Relaxed point defects in InN2Ga (P-4m2)

Each is one defect in a periodic cell, named by the atoms that it adds and removes. Nearby atoms may have rearranged, and its site needn't be the most stable one. Unless it was free, the lattice is the bulk crystal's, which may come from another functional.

Ga in place of one N atom (Ga41In40N79, charge -2), loosely relaxed in r2SCAN:
160
Lattice="6.6853 6.6853 0 -6.6853 6.6853 0 0 0 23.9182" pbc="T T T"
In -3.312 3.338 0.006
In 3.313 3.339 0.005
In -3.371 6.699 0.007
In 3.382 6.701 0.009
Ga -0.027 1.652 1.233
N -3.337 5.019 1.335
N 3.349 5.018 1.334
N 0.008 5.16 1.334
N -0.01 8.347 1.346
N 0.008 11.533 1.333
N -3.33 8.362 1.36
N 3.312 8.363 1.363
In 5.034 5.033 2.649
In -5.02 5.025 2.651
In -1.653 5.007 2.651
In 1.667 5.005 2.652
In -1.654 8.363 2.677
In 1.633 8.357 2.678
In -4.912 8.359 2.872
In 4.883 8.366 2.891
N -1.668 6.687 4.022
N 1.666 6.682 4.024
N -1.668 10.037 4.022
N 1.667 10.031 4.024
N -1.722 3.428 4.121
N 1.718 3.418 4.113
N -4.966 6.611 4.113
N 4.963 6.612 4.118
In -0.002 6.682 5.34
In -0.002 10.034 5.34
In 0.001 3.362 5.36
In -3.293 6.659 5.39
In 3.289 6.658 5.394
In -3.294 10.056 5.39
In 3.289 10.058 5.396
In 0 13.354 5.358
N 0 1.672 6.699
N -0.001 5.027 6.727
N -3.332 8.358 6.716
N -0.001 8.358 6.702
N 3.331 8.358 6.718
N -0.001 11.689 6.726
N -3.344 5.017 6.768
N 3.341 5.014 6.767
Ga -1.672 1.672 7.734
Ga 1.671 1.672 7.734
Ga -1.664 8.358 7.748
Ga 1.662 8.358 7.749
Ga -1.664 5.013 7.764
Ga 1.662 5.012 7.764
Ga -1.664 11.703 7.763
Ga 1.662 11.704 7.764
N -1.667 3.335 8.819
N 1.665 3.335 8.819
N -5.02 6.695 8.819
N -1.668 6.69 8.823
N 1.667 6.69 8.823
N 5.018 6.695 8.819
N -1.668 10.025 8.823
N 1.666 10.025 8.823
Ga -0.001 0.008 9.862
Ga -0.001 3.336 9.862
Ga 3.341 3.34 9.852
Ga -3.344 6.689 9.853
Ga -0.001 6.689 9.864
Ga 3.343 6.69 9.852
Ga -0.001 10.027 9.864
Ga 3.343 10.025 9.852
N -0.001 1.672 10.929
N -3.343 5.015 10.911
N -0.001 5.013 10.918
N 3.342 5.015 10.911
N -3.344 8.357 10.919
N 0 8.358 10.927
N 3.343 8.357 10.919
N 0 11.702 10.918
Ga 1.673 1.672 11.968
Ga -5.012 5.015 11.962
Ga -1.674 5.015 11.962
Ga 1.673 5.015 11.962
Ga 5.011 5.015 11.962
Ga -1.674 8.358 11.967
Ga 1.673 8.358 11.967
Ga 5.011 8.358 11.969
N -1.673 3.346 13.017
N 1.673 3.346 13.017
N -5.012 6.684 13.017
N -1.674 6.684 13.017
N 1.673 6.685 13.017
N 5.012 6.684 13.017
N -1.674 10.031 13.017
N 1.673 10.031 13.017
Ga -3.342 3.346 14.076
Ga 0 3.346 14.07
Ga 3.342 3.346 14.075
Ga -3.344 6.684 14.075
Ga 0 6.684 14.07
Ga 3.343 6.684 14.075
Ga 0 10.031 14.07
Ga 0 13.368 14.07
N 0 1.672 15.105
N -3.343 5.015 15.123
N 0 5.016 15.116
N 3.343 5.015 15.123
N -3.347 8.358 15.116
N 0 8.357 15.108
N 3.347 8.358 15.116
N 0 11.699 15.116
Ga -1.662 1.672 16.175
Ga 1.662 1.672 16.175
Ga -1.668 5.015 16.184
Ga 1.668 5.014 16.184
Ga -1.67 8.357 16.17
Ga 1.671 8.357 16.17
Ga -1.668 11.701 16.185
Ga 1.668 11.701 16.184
N -1.656 3.339 17.209
N 1.656 3.339 17.209
N -5.029 6.691 17.209
N -1.671 6.693 17.206
N 1.671 6.692 17.206
N 5.029 6.691 17.21
N -1.671 10.022 17.206
N 1.671 10.023 17.205
In -3.352 6.702 18.545
In 3.352 6.701 18.545
In -3.353 10.01 18.544
In 3.353 10.01 18.544
In 0 0.001 18.586
In 0 3.347 18.586
In 0.001 6.701 18.555
In 0 10.014 18.553
N -3.341 5.014 19.808
N 3.34 5.012 19.809
N 0.002 1.674 19.898
N 0.001 5.04 19.87
N -3.348 8.356 19.877
N 0.002 8.358 19.891
N 3.351 8.356 19.877
N 0.001 11.676 19.866
In -1.703 5.08 21.175
In 1.703 5.079 21.178
In -1.684 8.357 21.228
In 1.687 8.356 21.229
In -1.703 11.633 21.17
In 1.705 11.632 21.172
In -1.669 1.671 21.253
In 1.672 1.671 21.253
N -1.741 3.421 22.46
N 1.738 3.418 22.464
N -4.94 6.606 22.46
N 4.948 6.606 22.458
N -1.684 6.703 22.565
N 1.692 6.702 22.566
N -1.686 10.012 22.562
N 1.686 10.011 22.564
In -0.001 3.57 23.738
In 0.006 13.115 23.729
In 0.004 6.752 23.883
In 0 9.941 23.882

Ga in place of one N atom (Ga41In40N79, charge -4), loosely relaxed in r2SCAN:
160
Lattice="6.6853 6.6853 0 -6.6853 6.6853 0 0 0 23.9182" pbc="T T T"
N 0.002 1.674 1.299
N -3.34 5.017 1.324
N 0.003 5.018 1.317
N 3.345 5.015 1.323
N -3.345 8.358 1.315
N 0.003 8.36 1.304
N 3.35 8.359 1.314
N 0.003 11.702 1.317
In -1.658 1.675 2.63
In 1.663 1.677 2.632
In -5.013 5.022 2.644
In -1.665 5.016 2.644
In 1.673 5.017 2.645
In 5.019 5.02 2.643
In -1.668 8.361 2.626
In 1.674 8.361 2.626
N -1.643 3.339 3.963
N 1.661 3.341 3.965
N -5.026 6.698 3.964
N -1.667 6.697 3.96
N 1.681 6.698 3.961
N 5.041 6.697 3.963
N -1.667 10.024 3.96
N 1.683 10.025 3.96
In -3.319 3.323 5.27
In 0.009 3.342 5.316
In -6.678 6.691 5.316
In -3.349 6.707 5.271
In 0.006 6.698 5.275
In 3.364 6.71 5.27
In -3.348 10.014 5.272
In 0.008 10.02 5.274
N -3.336 5.014 6.55
N 0.005 5.04 6.617
N 3.351 5.021 6.551
N -3.346 8.36 6.629
N 0.004 8.359 6.627
N 3.356 8.359 6.633
N 0.005 11.677 6.616
N 0.004 1.674 6.658
Ga -1.699 5.06 7.629
Ga 1.71 5.062 7.625
Ga -1.697 11.659 7.631
Ga 1.709 11.654 7.624
Ga -1.654 1.675 7.731
Ga 1.664 1.673 7.726
Ga -1.678 8.359 7.671
Ga 1.684 8.358 7.672
N -1.737 3.425 8.669
N 1.747 3.428 8.661
N -4.939 6.603 8.661
N 4.951 6.611 8.672
N -1.668 6.7 8.736
N 1.672 6.699 8.736
N -1.668 10.017 8.736
N 1.672 10.017 8.736
Ga 0.015 3.554 9.706
Ga 0.021 13.159 9.711
Ga -3.341 3.343 9.819
Ga 3.342 3.349 9.812
Ga -3.342 6.68 9.811
Ga 0 6.735 9.801
Ga 3.345 6.686 9.821
Ga 0 9.978 9.802
Ga -0.032 1.674 10.868
N -3.348 5.013 10.896
N 3.337 5.014 10.897
N -0.004 5.145 10.9
N -3.249 8.356 10.887
N -0.011 8.356 10.897
N 3.226 8.357 10.9
N -0.003 11.569 10.901
Ga -1.68 5.013 11.966
Ga 1.665 5.016 11.964
Ga 5.005 5.011 11.966
Ga -1.643 8.355 11.975
Ga 1.618 8.354 11.978
Ga 1.666 11.692 11.965
Ga -4.837 8.352 12.065
Ga 4.817 8.355 12.099
N -1.763 3.415 13.131
N 1.725 3.401 13.109
N -4.958 6.621 13.109
N 4.924 6.608 13.129
N -1.678 6.687 13.054
N 1.65 6.685 13.057
N -1.679 10.022 13.054
N 1.65 10.023 13.057
Ga -0.018 3.326 14.059
Ga -0.015 6.672 14.107
Ga 6.67 6.694 14.058
Ga -0.014 10.035 14.106
Ga 3.364 3.364 14.15
Ga 3.287 6.649 14.155
Ga -3.32 6.657 14.15
Ga 3.286 10.056 14.156
N -0.017 1.668 15.142
N -3.368 5.016 15.234
N -0.019 5.003 15.166
N 3.318 5.005 15.233
N -3.349 8.353 15.179
N -0.018 8.353 15.164
N 3.312 8.353 15.179
N -0.018 11.703 15.165
Ga 1.646 1.666 16.21
Ga -1.677 5.001 16.231
Ga 1.633 4.991 16.238
Ga 5.009 5.021 16.232
Ga -1.679 8.354 16.23
Ga 1.643 8.351 16.23
Ga 5.003 8.353 16.207
Ga 1.633 11.713 16.238
N -1.685 3.328 17.268
N 1.639 3.322 17.276
N -5.046 6.696 17.276
N -1.684 6.682 17.271
N 1.64 6.678 17.271
N 5 6.693 17.27
N -1.684 10.025 17.272
N 1.641 10.026 17.27
In -0.025 3.328 18.617
In 3.321 3.337 18.599
In -3.364 6.685 18.6
In -0.023 6.682 18.617
In 3.322 6.684 18.598
In 6.661 6.69 18.618
In -0.021 10.023 18.617
In 3.322 10.024 18.597
N -0.018 1.667 19.943
N -3.361 5.011 19.917
N -0.019 5.006 19.926
N 3.324 5.011 19.917
N -3.359 8.355 19.923
N -0.017 8.353 19.934
N 3.325 8.354 19.921
N -0.019 11.698 19.927
In 1.659 1.671 21.261
In -1.693 5.014 21.253
In 1.655 5.013 21.254
In 4.993 5.013 21.253
In -1.69 8.356 21.259
In 1.658 8.357 21.258
In 4.991 8.356 21.262
In 1.656 11.699 21.253
N -1.683 3.346 22.578
N 1.667 3.345 22.579
N -5.017 6.682 22.579
N -1.68 6.683 22.578
N 1.668 6.683 22.578
N 5.003 6.681 22.578
N -1.682 10.03 22.578
N 1.667 10.03 22.578
In -0.007 3.35 23.902
In 3.336 3.347 23.91
In -3.349 6.685 23.91
In -0.006 6.685 23.902
In 3.337 6.684 23.911
In 6.678 6.684 23.901
In -0.007 10.035 23.902
In 3.336 10.033 23.91

Ga in place of one N atom (Ga41In40N79, charge +3, atomic moments summing to 0.7 μB), relaxed in r2SCAN:
160
Lattice="6.6853 6.6853 0 -6.6853 6.6853 0 0 0 23.9182" pbc="T T T"
In 3.145 6.492 0
In -3.32 6.734 0.027
In -0.05 6.722 0.011
In -3.32 9.978 0.027
In -0.05 9.989 0.011
In 3.144 10.22 0
N 3.568 8.357 1.201
N 0.007 5.032 1.365
N 3.323 4.952 1.38
N -3.362 5.074 1.38
N -3.421 8.356 1.401
N 0.039 8.356 1.369
N 0.007 11.679 1.365
In -1.682 5.015 2.71
In 5.004 5.01 2.709
In -1.68 8.355 2.717
In 1.745 8.355 2.679
In -1.491 1.67 2.837
In 1.582 1.67 2.761
In -5.015 5.029 2.751
In 1.67 4.996 2.751
N -1.656 3.371 4.042
N -1.656 6.681 4.012
N 1.707 6.703 3.994
N 5.028 6.654 4.041
N -1.656 10.029 4.012
N 1.707 10.007 3.994
N 1.681 3.346 4.057
N -5.004 6.679 4.057
In -3.341 3.342 5.388
In 0.017 3.356 5.412
In -6.669 6.669 5.412
In -3.313 6.685 5.385
In 0.019 6.695 5.358
In 3.345 6.683 5.388
In -3.314 10.025 5.385
In 0.019 10.016 5.358
N 0.003 1.67 6.694
N -3.334 5.012 6.69
N 0.01 5.037 6.69
N 3.351 5.013 6.69
N -3.332 8.355 6.691
N 0.01 8.356 6.68
N 3.35 8.355 6.688
N 0.01 11.674 6.69
Ga -1.667 1.67 7.762
Ga -5.006 5.008 7.761
Ga -1.663 5.019 7.76
Ga 1.679 5.018 7.761
Ga -5.005 8.356 7.759
Ga -1.66 8.356 7.757
Ga 1.675 8.356 7.758
Ga -1.663 11.692 7.76
N -1.665 3.344 8.792
N 1.676 3.343 8.792
N -5.009 6.683 8.792
N -1.665 6.687 8.795
N 1.678 6.687 8.796
N 5.02 6.682 8.792
N -1.665 10.025 8.795
N 1.678 10.024 8.796
Ga -3.337 3.342 9.861
Ga 0.005 3.343 9.86
Ga -6.68 6.684 9.86
Ga -3.338 6.685 9.86
Ga 0.005 6.685 9.862
Ga 3.348 6.685 9.861
Ga -3.338 10.027 9.86
Ga 0.005 10.027 9.862
N 0.004 1.671 10.905
N -3.339 5.014 10.906
N 0.004 5.013 10.907
N 3.346 5.013 10.906
N -3.34 8.356 10.906
N 0.004 8.356 10.908
N 3.348 8.356 10.907
N 0.004 11.699 10.907
Ga -1.668 1.671 11.963
Ga -5.01 5.014 11.963
Ga -1.668 5.013 11.963
Ga 1.675 5.013 11.963
Ga -5.011 8.356 11.963
Ga -1.669 8.356 11.963
Ga 1.675 8.356 11.963
Ga -1.668 11.7 11.963
N -1.67 3.341 13.019
N 1.673 3.342 13.019
N -5.012 6.686 13.019
N -1.67 6.685 13.019
N 1.673 6.685 13.019
N 5.016 6.687 13.019
N -1.67 10.028 13.019
N 1.673 10.028 13.019
Ga 0.002 0.001 14.065
Ga -3.342 3.342 14.066
Ga 0.002 3.342 14.065
Ga -3.341 6.686 14.066
Ga 0.001 6.686 14.064
Ga 3.343 6.686 14.066
Ga -3.341 10.028 14.066
Ga 0.001 10.028 14.064
N 0.003 1.671 15.134
N -3.343 5.013 15.132
N -0.001 5.013 15.13
N 3.342 5.015 15.132
N -3.341 8.357 15.133
N -0.003 8.357 15.13
N 3.338 8.357 15.135
N -0.001 11.701 15.13
Ga -1.671 1.672 16.162
Ga -1.671 5.017 16.165
Ga 1.669 5.014 16.163
Ga -5.009 8.357 16.17
Ga -1.671 8.357 16.171
Ga 1.663 8.357 16.168
Ga -1.672 11.697 16.165
Ga 1.669 11.7 16.163
N -1.673 3.341 17.232
N 1.68 3.347 17.238
N -5.006 6.682 17.238
N -1.673 6.684 17.239
N 1.651 6.681 17.235
N 5.012 6.688 17.232
N -1.673 10.03 17.239
N 1.651 10.033 17.235
In 0.003 3.353 18.526
In 3.33 6.677 18.517
In 3.33 10.038 18.517
In 0.003 13.361 18.526
In -3.338 6.688 18.552
In -0.012 6.688 18.558
In -3.337 10.026 18.553
In -0.012 10.027 18.558
N 0.026 1.672 19.881
N -3.335 4.997 19.904
N -0.031 4.996 19.916
N 3.351 5.033 19.905
N -3.342 8.357 19.909
N -0.018 8.357 19.914
N 3.273 8.357 19.867
N -0.031 11.719 19.916
In 4.985 8.357 21.038
In -1.689 5.02 21.225
In 1.665 5.027 21.167
In 4.996 5.009 21.225
In -5.009 8.357 21.206
In -1.681 8.357 21.225
In 1.645 8.357 21.222
In 1.665 11.688 21.167
N 1.741 3.358 22.541
N -4.944 6.671 22.541
N -1.732 3.251 22.649
N -1.689 6.67 22.586
N 1.587 6.672 22.555
N -1.69 10.043 22.586
N 1.586 10.042 22.554
N 4.954 6.777 22.65
Ga -1.557 1.671 23.889
In 0.164 3.538 23.857
In 0.165 13.175 23.858

Ga in place of one N atom (Ga41In40N79, charge +1, atomic moments summing to 0.7 μB), relaxed in r2SCAN:
160
Lattice="6.6853 6.6853 0 -6.6853 6.6853 0 0 0 23.9182" pbc="T T T"
In 3.151 6.505 0.003
In -3.317 6.738 0.041
In -0.05 6.711 0.024
In -3.317 9.974 0.04
In -0.049 10 0.024
In 3.152 10.209 0.002
N 3.605 8.358 1.205
N 0.01 5.008 1.36
N 3.327 4.958 1.383
N -3.358 5.069 1.383
N -3.446 8.357 1.418
N 0.046 8.356 1.375
N 0.011 11.703 1.36
In 1.479 1.67 2.733
In -1.678 4.996 2.714
In 5.008 5.029 2.713
In -1.694 8.356 2.708
In 1.785 8.355 2.663
In -1.362 1.67 2.839
In -5.013 5.043 2.752
In 1.672 4.983 2.751
N -1.646 6.679 4.013
N 1.705 6.704 3.995
N -1.646 10.032 4.013
N 1.706 10.007 3.995
N 1.704 3.348 4.079
N -1.671 3.374 4.075
N -4.981 6.678 4.079
N 5.014 6.652 4.074
In 0.025 6.694 5.347
In 0.024 10.017 5.347
In -3.344 3.346 5.386
In 0.024 3.36 5.398
In -6.662 6.666 5.398
In -3.305 6.683 5.378
In 3.341 6.679 5.385
In -3.306 10.028 5.378
N 0.005 1.67 6.7
N -3.333 5.014 6.71
N 0.013 5.038 6.702
N 3.352 5.012 6.71
N -3.325 8.356 6.702
N 0.011 8.355 6.687
N 3.344 8.355 6.702
N 0.013 11.673 6.702
Ga -5.004 8.356 7.747
Ga -1.666 1.67 7.751
Ga -5.005 5.01 7.756
Ga -1.662 5.018 7.754
Ga 1.68 5.017 7.757
Ga -1.659 8.356 7.751
Ga 1.674 8.356 7.753
Ga -1.662 11.693 7.754
N -1.663 3.342 8.8
N 1.676 3.341 8.8
N -5.009 6.686 8.8
N -1.663 6.688 8.804
N 1.677 6.687 8.806
N 5.022 6.684 8.8
N -1.663 10.024 8.804
N 1.677 10.025 8.806
Ga -3.336 3.342 9.855
Ga 0.005 3.341 9.856
Ga -6.68 6.686 9.856
Ga -3.338 6.686 9.854
Ga 0.005 6.685 9.859
Ga 3.349 6.685 9.855
Ga -3.338 10.027 9.854
Ga 0.005 10.028 9.859
N 0.003 1.671 10.912
N -3.339 5.014 10.909
N 0.003 5.012 10.912
N 3.346 5.013 10.909
N -3.34 8.356 10.91
N 0.003 8.356 10.913
N 3.348 8.356 10.911
N 0.003 11.7 10.912
Ga -1.669 1.671 11.962
Ga -5.011 5.014 11.961
Ga -1.669 5.013 11.961
Ga 1.674 5.013 11.961
Ga 5.016 5.015 11.961
Ga -5.011 8.356 11.962
Ga -1.67 8.356 11.962
Ga 1.675 8.356 11.961
N -1.672 3.342 13.02
N 1.673 3.342 13.019
N -5.013 6.685 13.019
N -1.672 6.684 13.018
N 1.672 6.685 13.019
N 5.013 6.686 13.02
N -1.672 10.029 13.018
N 1.672 10.028 13.019
Ga 0 0.001 14.066
Ga 0 3.342 14.066
Ga 3.343 3.342 14.068
Ga -3.343 6.686 14.068
Ga -0.001 6.685 14.066
Ga 3.341 6.686 14.068
Ga -0.001 10.028 14.066
Ga 3.341 10.028 14.068
N 0 1.671 15.128
N -3.345 5.013 15.128
N -0.004 5.012 15.125
N 3.34 5.015 15.128
N -3.343 8.357 15.129
N -0.006 8.357 15.125
N 3.336 8.357 15.13
N -0.004 11.701 15.125
Ga 1.672 1.672 16.173
Ga -1.673 5.017 16.17
Ga 1.666 5.013 16.167
Ga 5.012 5.011 16.17
Ga -1.674 8.357 16.174
Ga 1.66 8.357 16.171
Ga 5.012 8.357 16.165
Ga 1.666 11.7 16.167
N -1.676 3.341 17.223
N 1.675 3.345 17.229
N -5.011 6.684 17.229
N -1.676 6.685 17.23
N 1.647 6.682 17.225
N 5.01 6.688 17.223
N -1.676 10.029 17.23
N 1.647 10.032 17.225
In 0 3.355 18.535
In 3.325 6.674 18.522
In 3.325 10.04 18.522
In 0 13.36 18.535
In -3.342 6.689 18.558
In -0.015 6.689 18.565
In -3.342 10.024 18.558
In -0.015 10.026 18.565
N 0.028 1.672 19.874
N -3.346 5.001 19.889
N -0.04 5.001 19.906
N 3.339 5.028 19.889
N -3.337 8.357 19.901
N -0.019 8.357 19.908
N 3.266 8.357 19.851
N -0.04 11.714 19.906
In 4.978 8.357 21.038
In -1.703 5.022 21.233
In 1.657 5.032 21.175
In 4.983 5.007 21.234
In -5.003 8.356 21.215
In -1.679 8.357 21.24
In 1.644 8.357 21.232
In 1.657 11.682 21.174
N 1.758 3.366 22.527
N -4.927 6.662 22.527
N -1.758 3.275 22.603
N -1.688 6.674 22.587
N 1.583 6.674 22.554
N 4.928 6.754 22.603
N -1.687 10.04 22.588
N 1.583 10.04 22.553
Ga -1.543 1.671 23.852
In 0.175 3.488 23.859
In -6.511 6.538 23.859

Ga in place of one N atom (Ga41In40N79, charge -1, atomic moments summing to 0.7 μB), loosely relaxed in r2SCAN:
160
Lattice="6.6853 6.6853 0 -6.6853 6.6853 0 0 0 23.9182" pbc="T T T"
In -3.326 3.335 0.009
In 3.325 3.335 0.008
In -3.359 6.701 0.009
In 3.366 6.701 0.01
Ga -0.008 1.662 1.306
N -3.341 5.018 1.333
N 3.345 5.018 1.333
N 0.002 5.058 1.312
N -0.003 8.353 1.335
N 0.002 11.647 1.311
N -3.297 8.361 1.359
N 3.291 8.361 1.36
In -5.015 5.035 2.661
In -1.666 4.996 2.661
In 1.671 4.995 2.661
In 5.019 5.039 2.661
In -1.639 8.36 2.69
In 1.632 8.357 2.69
In -4.856 8.358 2.892
In 4.847 8.362 2.898
N -1.661 6.678 4.017
N 1.66 6.676 4.018
N -1.661 10.041 4.017
N 1.661 10.038 4.018
N -1.726 3.421 4.122
N 1.725 3.417 4.119
N -4.96 6.612 4.119
N 4.958 6.614 4.121
In 0 3.357 5.367
In -3.286 6.657 5.404
In -0.001 6.679 5.353
In 3.284 6.656 5.406
In 0 10.036 5.353
In -3.287 10.058 5.404
In 3.285 10.059 5.406
In 0 13.357 5.366
N 0 1.671 6.699
N -0.001 5.023 6.724
N -3.329 8.357 6.715
N -0.001 8.357 6.7
N 3.328 8.357 6.716
N -0.001 11.692 6.724
N -3.343 5.016 6.769
N 3.342 5.014 6.768
Ga -1.672 1.672 7.741
Ga 1.671 1.672 7.741
Ga -1.663 5.011 7.772
Ga 1.661 5.01 7.772
Ga -1.662 8.357 7.759
Ga 1.661 8.357 7.759
Ga -1.663 11.704 7.772
Ga 1.661 11.704 7.772
N -1.667 3.333 8.819
N 1.666 3.334 8.819
N -5.019 6.696 8.819
N -1.667 6.689 8.823
N 1.666 6.689 8.823
N 5.018 6.695 8.819
N -1.667 10.025 8.823
N 1.666 10.025 8.823
Ga -0.001 0.008 9.867
Ga -0.001 3.336 9.867
Ga -3.344 6.689 9.859
Ga -0.001 6.688 9.87
Ga 3.342 6.689 9.859
Ga -3.344 10.025 9.858
Ga -0.001 10.027 9.87
Ga 3.342 10.025 9.858
N -0.001 1.672 10.929
N -3.343 5.014 10.911
N -0.001 5.012 10.919
N 3.342 5.014 10.911
N -3.344 8.357 10.919
N -0.001 8.357 10.927
N 3.342 8.357 10.919
N -0.001 11.703 10.919
Ga 1.673 1.672 11.969
Ga -5.013 5.015 11.964
Ga -1.674 5.014 11.964
Ga 1.673 5.014 11.964
Ga 5.011 5.015 11.964
Ga -1.674 8.357 11.969
Ga 1.673 8.357 11.968
Ga 5.011 8.357 11.97
N -1.674 3.345 13.017
N 1.673 3.345 13.017
N -5.013 6.684 13.017
N -1.674 6.684 13.017
N 1.673 6.684 13.017
N 5.011 6.684 13.017
N -1.674 10.03 13.017
N 1.673 10.03 13.017
Ga -3.343 3.345 14.073
Ga -0.001 3.345 14.067
Ga 3.342 3.345 14.072
Ga -3.344 6.684 14.072
Ga -0.001 6.684 14.066
Ga 3.342 6.684 14.073
Ga 6.685 6.684 14.067
Ga -0.001 10.03 14.067
N -0.001 1.672 15.106
N -3.343 5.015 15.123
N -0.001 5.015 15.115
N 3.342 5.015 15.123
N -3.346 8.357 15.117
N -0.001 8.357 15.108
N 3.345 8.357 15.117
N -0.001 11.7 15.115
Ga -1.664 1.672 16.169
Ga 1.663 1.672 16.17
Ga -1.668 5.014 16.177
Ga 1.667 5.014 16.177
Ga -1.67 8.357 16.165
Ga 1.669 8.357 16.165
Ga -1.668 11.7 16.177
Ga 1.667 11.7 16.177
N -1.66 3.339 17.21
N 1.659 3.339 17.21
N -5.027 6.69 17.211
N -1.668 6.691 17.206
N 1.667 6.691 17.206
N 5.025 6.69 17.211
N -1.668 10.024 17.206
N 1.667 10.024 17.206
In -3.348 6.7 18.535
In 3.347 6.7 18.535
In -3.348 10.014 18.534
In 3.347 10.013 18.534
In 0 3.348 18.571
In 0 6.701 18.551
In 0 10.014 18.55
In -0.001 13.369 18.572
N -3.342 5.013 19.814
N 3.342 5.014 19.815
N 0.001 1.673 19.892
N 0 5.035 19.874
N -3.329 8.357 19.873
N 0.001 8.358 19.896
N 3.331 8.357 19.873
N 0 11.681 19.872
In -1.703 5.078 21.17
In 1.703 5.078 21.171
In -4.999 8.358 21.215
In -1.674 8.356 21.234
In 1.677 8.357 21.234
In 5.001 8.357 21.216
In -1.703 11.635 21.168
In 1.704 11.635 21.167
N -1.754 3.403 22.46
N 1.753 3.403 22.461
N -4.927 6.625 22.458
N 4.935 6.624 22.459
N -1.677 6.694 22.571
N 1.684 6.694 22.571
N -1.68 10.021 22.57
N 1.679 10.021 22.57
In -0.001 3.526 23.663
In 0.005 13.176 23.657
In 0.004 6.726 23.894
In -0.001 9.979 23.894

In in place of one N atom (Ga40In41N79, charge +1, atomic moments summing to 0.7 μB), loosely relaxed in r2SCAN:
160
Lattice="6.6853 6.6853 0 -6.6853 6.6853 0 0 0 23.9182" pbc="T T T"
In -3.335 3.348 0.004
In 3.335 3.347 0.005
In -3.359 6.702 0.007
In 0.005 6.669 0.009
In 3.368 6.701 0.008
N 0 4.906 1.29
N -3.347 5.025 1.336
N 3.345 5.025 1.337
N -0.001 8.399 1.308
N -0.002 11.979 1.283
In -0.014 1.062 1.404
N -3.351 8.371 1.372
N 3.352 8.372 1.372
In -1.666 5.018 2.664
In 1.664 5.02 2.666
In -4.991 5.066 2.693
In 4.987 5.065 2.695
In -1.635 8.376 2.681
In 1.632 8.377 2.681
In -4.776 8.412 3.018
In 4.764 8.412 3.032
N -1.657 6.7 3.998
N 1.652 6.701 4
N -1.663 10.055 4.002
N 1.657 10.056 4.002
N -1.723 3.473 4.144
N 1.718 3.47 4.141
N -4.946 6.624 4.158
N 4.939 6.62 4.163
In -0.001 3.381 5.415
In -3.26 6.667 5.438
In -0.004 6.698 5.362
In 3.252 6.665 5.443
In 6.683 6.683 5.403
In -0.004 10.045 5.365
In -3.273 10.081 5.436
In 3.266 10.083 5.438
N -0.002 1.686 6.703
N -0.001 5.05 6.728
N -3.325 8.375 6.714
N -0.002 8.371 6.694
N 3.321 8.375 6.714
N -0.002 11.696 6.723
N -3.341 5.03 6.778
N 3.336 5.027 6.778
Ga -1.676 1.681 7.76
Ga 1.673 1.681 7.76
Ga -5.027 5.03 7.79
Ga -1.661 5.024 7.795
Ga 1.657 5.023 7.796
Ga 5.023 5.028 7.79
Ga -1.659 8.369 7.777
Ga 1.655 8.37 7.777
N -1.667 3.344 8.817
N 1.665 3.343 8.818
N -5.02 6.705 8.818
N -1.668 6.701 8.825
N 1.665 6.702 8.825
N 5.017 6.705 8.817
N -1.667 10.036 8.823
N 1.665 10.037 8.823
Ga -0.002 0.016 9.879
Ga -3.343 3.347 9.869
Ga -0.001 3.341 9.878
Ga 3.342 3.347 9.869
Ga -3.344 6.696 9.871
Ga -0.001 6.696 9.885
Ga 3.342 6.696 9.871
Ga -0.001 10.035 9.883
N -0.001 1.679 10.93
N -3.343 5.02 10.911
N -0.001 5.017 10.92
N 3.342 5.021 10.91
N -3.344 8.365 10.918
N -0.001 8.366 10.928
N 3.343 8.365 10.919
N -0.001 11.71 10.92
Ga -1.675 1.677 11.974
Ga 1.674 1.677 11.974
Ga -5.011 5.019 11.968
Ga -1.674 5.017 11.969
Ga 1.674 5.017 11.969
Ga 5.01 5.019 11.968
Ga -1.675 8.363 11.973
Ga 1.674 8.363 11.972
N -1.674 3.348 13.021
N 1.674 3.348 13.021
N -5.011 6.688 13.017
N -1.674 6.688 13.016
N 1.674 6.689 13.016
N 5.011 6.688 13.017
N -1.674 10.035 13.019
N 1.674 10.035 13.019
Ga 0 -0.001 14.06
Ga -3.342 3.347 14.073
Ga 0.001 3.345 14.066
Ga 3.343 3.347 14.073
Ga -3.343 6.687 14.07
Ga 0 6.687 14.06
Ga 3.343 6.687 14.07
Ga 0 10.034 14.066
N 0.001 1.666 15.108
N -3.342 5.018 15.127
N 0.001 5.017 15.111
N 3.344 5.018 15.127
N -3.344 8.357 15.122
N 0.001 8.359 15.106
N 3.346 8.358 15.122
N 0.001 11.705 15.118
Ga -1.66 1.666 16.16
Ga 1.662 1.667 16.161
Ga -5.017 5.017 16.169
Ga -1.663 5.017 16.163
Ga 1.665 5.017 16.163
Ga -1.664 8.354 16.155
Ga 1.666 8.354 16.155
Ga -1.666 11.703 16.169
N -1.647 3.337 17.199
N 1.651 3.336 17.2
N -5.017 6.687 17.225
N -1.655 6.689 17.208
N 1.658 6.689 17.208
N 5.019 6.687 17.225
N -1.66 10.025 17.203
N 1.663 10.025 17.203
In -3.326 6.689 18.522
In 3.329 6.689 18.524
In -3.351 10.001 18.489
In 0.002 9.997 18.535
In 3.356 10.001 18.488
In 0.002 3.358 18.555
In 0.002 6.69 18.555
In 0.001 13.363 18.556
N -3.264 4.986 19.796
N 3.275 4.986 19.798
N 0.001 1.672 19.889
N 0.005 5.026 19.898
N -3.28 8.362 19.857
N 0.001 8.353 19.911
N 3.283 8.362 19.858
N 0.004 11.672 19.88
In -4.959 8.389 21.138
In 4.962 8.383 21.139
In -1.759 11.557 21.077
In 1.77 11.562 21.073
In -1.673 5.053 21.205
In 1.683 5.058 21.206
In -1.657 8.331 21.248
In 1.658 8.338 21.248
N -4.795 6.605 22.331
N 4.808 6.6 22.335
N -1.736 3.353 22.5
N 1.736 3.356 22.501
N -1.664 6.68 22.605
N 1.674 6.686 22.605
N -1.67 10.029 22.584
N 1.669 10.038 22.584
In 0.009 13.105 23.136
In 0.001 3.315 23.715
In -0.001 10.071 23.913
